Relaxed surfaces of OsSiTe (P21/c)

Miller indices refer to the conventional cell with roughly a = 6.5 Å, b = 6.4 Å, c = 6.5 Å, beta = 121.7°. A slab's termination, or an adsorbate's site, needn't be the most stable one. Unless it was free, the lattice is the bulk crystal's, which may come from another functional.

A (100) slab (8 Os, 8 Si and 8 Te atoms), relaxed in r2SCAN:
24
Lattice="6.4234 0 0 0 6.421 0 0 0 23.4654" pbc="T T F"
Te 3.933 1.457 6.974
Te 5.702 4.668 6.974
Os 6.413 2.263 7.908
Os 3.222 5.474 7.908
Si 0.986 0.079 8.137
Si 2.225 3.289 8.137
Si 5.356 2.896 9.835
Si 4.28 6.107 9.835
Os 6.4 0.679 10.33
Os 3.235 3.89 10.33
Te 2.479 1.458 10.822
Te 0.733 4.669 10.822
Te 5.691 1.752 12.643
Te 3.944 4.963 12.643
Os 3.189 2.531 13.136
Os 0.023 5.742 13.136
Si 2.144 0.314 13.631
Si 1.068 3.525 13.631
Si 4.198 3.132 15.328
Si 5.437 6.342 15.328
Os 3.202 0.947 15.557
Os 0.01 4.158 15.557
Te 0.721 1.753 16.492
Te 2.491 4.964 16.492

A (001) slab (8 Os, 8 Si and 8 Te atoms), relaxed in r2SCAN:
24
Lattice="6.4234 0 0 0 6.4425 0 0 0 23.6652" pbc="T T F"
Te 0.725 1.692 7.032
Si 2.078 5.113 7.552
Os 3.136 0.723 7.918
Te 3.961 3.23 7.941
Os 0.07 4.125 7.904
Si 5.334 6.223 8.234
Si 1.034 3.502 9.904
Te 2.45 0.036 10.216
Os 3.172 2.601 10.428
Os 6.348 5.607 10.54
Te 5.684 1.69 10.785
Si 4.276 4.604 11.078
Si 2.148 1.838 12.587
Te 0.739 4.753 12.88
Os 0.075 0.835 13.125
Os 3.251 3.842 13.237
Te 3.973 6.407 13.449
Si 5.39 2.941 13.762
Si 1.089 0.219 15.432
Te 2.462 3.212 15.725
Os 3.287 5.72 15.748
Os 6.353 2.317 15.761
Si 4.345 1.329 16.113
Te 5.698 4.75 16.633

A (21-1) slab (32 Os, 32 Si and 32 Te atoms), relaxed in r2SCAN:
96
Lattice="8.9232 0 0 3.9436 17.4688 0 0 0 26.444" pbc="T T F"
Si 1.611 4.224 7.408
Si 8.044 12.958 7.409
Te 4.157 4.763 7.912
Os 1.95 6.588 7.936
Te 10.591 13.498 7.912
Os 8.384 15.323 7.936
Os 3.159 2.295 7.994
Si 9.555 8.629 7.972
Os 9.592 11.03 7.994
Si 7.065 17.363 7.972
Te 7.83 2.513 8.289
Te 5.34 11.248 8.289
Te 7.126 6.73 8.638
Te 3.776 8.32 8.57
Te 4.636 15.465 8.638
Te 10.21 17.054 8.57
Os 8.936 4.765 9.146
Os 6.446 13.5 9.146
Os 1.132 0.546 9.267
Os 7.565 9.28 9.267
Si 1.545 2.894 9.518
Si 7.978 11.628 9.518
Si 4.904 1.814 9.559
Si 2.414 10.548 9.559
Si 1.775 6.192 10.174
Si 8.208 14.927 10.174
Si 5.169 5.07 10.438
Si 11.603 13.805 10.438
Os 5.514 7.493 10.646
Os 11.947 16.227 10.646
Os 6.658 3.153 10.652
Os 4.168 11.887 10.652
Te 9.291 8.419 10.998
Te 6.802 17.154 10.997
Te 8.488 1.257 11.235
Te 5.999 9.991 11.235
Te 2.793 3.277 11.726
Te 8.331 4.85 11.705
Te 9.226 12.012 11.726
Te 5.841 13.585 11.705
Os 3.298 5.816 11.94
Si 3.602 8.24 11.949
Os 9.732 14.551 11.94
Si 10.036 16.974 11.949
Os 4.602 1.369 11.971
Os 11.036 10.104 11.971
Si 7.003 7.09 12.501
Si 4.514 15.825 12.501
Si 6.361 2.804 13.055
Si 3.872 11.539 13.055
Si 0.839 1.655 13.607
Os 1.143 4.078 13.616
Os 8.762 8.525 13.586
Si 7.273 10.389 13.607
Os 7.577 12.813 13.616
Os 6.273 17.26 13.586
Te 1.649 6.617 13.83
Te 8.082 15.352 13.83
Te 5.034 5.044 13.852
Te 11.468 13.779 13.852
Te 4.876 8.638 14.322
Te 11.31 17.372 14.322
Te 4.073 1.475 14.559
Te 10.507 10.21 14.559
Os 7.851 2.402 14.91
Os 6.707 6.741 14.905
Os 5.361 11.136 14.91
Os 4.217 15.476 14.905
Si 8.196 4.824 15.119
Si 5.706 13.559 15.119
Si 2.667 3.703 15.382
Si 9.1 12.437 15.382
Si 2.897 7.001 16.038
Si 8.461 8.081 15.997
Si 9.33 15.735 16.038
Si 5.971 16.815 15.997
Os 5.8 0.614 16.29
Os 3.31 9.349 16.29
Os 4.429 5.129 16.411
Os 10.862 13.864 16.411
Te 6.239 3.164 16.918
Te 3.749 11.898 16.918
Te 0.666 1.575 16.986
Te 7.099 10.309 16.986
Te 5.535 7.381 17.268
Te 11.968 16.116 17.268
Si 3.81 1.265 17.584
Os 2.492 3.306 17.621
Te 9.207 5.131 17.645
Os 10.206 7.599 17.563
Si 10.243 10 17.584
Os 8.925 12.04 17.621
Te 6.718 13.866 17.645
Os 7.716 16.334 17.563
Si 2.831 5.671 18.148
Si 9.264 14.405 18.148

A (11-1) slab (12 Os, 12 Si and 12 Te atoms), relaxed in r2SCAN:
36
Lattice="6.1938 0 0 3.0746 8.5461 0 0 0 26.8086" pbc="T T F"
Si 4.558 4.051 7.317
Te 7.796 5.705 7.404
Te 6.229 1.732 7.893
Si 3.101 1.869 8.907
Os 6.128 4.432 9.076
Os 4.605 0.008 9.198
Os 3.106 4.219 9.238
Os 1.562 0.075 9.353
Si 6.146 6.731 9.647
Te 3.063 6.72 10.247
Si 4.656 4.043 11.044
Te 1.406 3.572 11.105
Te 4.749 1.317 11.427
Si 1.542 0.891 11.518
Te 6.237 6.693 12.407
Si 3.086 6.672 12.923
Os 3.092 0.657 13.342
Os 4.628 4.84 13.313
Os 6.221 0.453 13.467
Os 7.76 4.816 13.496
Si 3.108 2.983 13.886
Te 6.151 2.963 14.402
Si 1.578 0.219 15.291
Te 7.638 8.339 15.381
Te 4.787 6.084 15.703
Si 7.731 5.612 15.765
Te 3.131 2.936 16.562
Si 6.242 2.925 17.162
Os 1.557 1.035 17.455
Os 4.708 1.102 17.611
Os 3.088 5.436 17.57
Os 6.26 5.224 17.732
Si 3.093 7.787 17.902
Te 6.158 7.924 18.916
Te 4.592 3.951 19.405
Si 7.83 5.605 19.492
